Relaxed surfaces of TlNb3O8 (Cmcm)

Miller indices refer to the conventional cell with roughly a = 3.8 Å, b = 22.1 Å, c = 8.9 Å. A slab's termination, or an adsorbate's site, needn't be the most stable one. Unless it was free, the lattice is the bulk crystal's, which may come from another functional.

A (010) slab with Tl2 beyond the crystal's formula (Nb12O32Tl6), relaxed in r2SCAN:
50
Lattice="7.5925 0 0 0 8.9594 0 0 0 26.461" pbc="T T F"
Tl 7.589 6.72 8.09
Tl 0.003 2.24 8.295
Tl 3.798 2.24 8.416
O 1.826 0.605 9.345
O 5.767 0.603 9.337
O 1.826 3.874 9.345
O 5.767 3.877 9.337
O 1.813 6.72 9.767
O 5.779 6.72 9.772
Nb 1.894 4.986 10.737
Nb 5.698 4.982 10.734
Nb 1.894 8.453 10.737
Nb 5.698 8.457 10.734
O 3.797 5.324 11.197
O 3.797 8.115 11.197
O -0.001 5.3 11.266
O -0.001 8.139 11.266
O 5.671 0.843 12.244
O 5.671 3.637 12.244
O 1.92 0.84 12.256
O 1.92 3.639 12.256
O 1.901 6.72 12.452
O 5.692 6.72 12.474
Nb 0.003 6.72 13.043
Nb 3.793 6.72 13.039
Nb 1.901 2.24 13.422
Nb 5.691 2.24 13.418
O 0.002 2.24 13.987
O 3.794 2.24 14.009
O 0.023 5.323 14.217
O 3.774 5.32 14.205
O 0.023 8.117 14.217
O 3.774 8.119 14.205
O 5.695 0.82 15.195
O 5.695 3.66 15.195
O 1.898 0.845 15.264
O 1.898 3.635 15.264
Nb 3.8 0.506 15.724
Nb 7.589 0.502 15.727
Nb 3.8 3.974 15.724
Nb 7.589 3.977 15.727
O 3.882 2.24 16.694
O 7.508 2.24 16.689
O 3.868 5.085 17.116
O 7.52 5.082 17.123
O 3.868 8.354 17.116
O 7.52 8.357 17.123
Tl 1.896 6.72 18.045
Tl 5.692 6.72 18.166
Tl 5.698 2.24 18.371
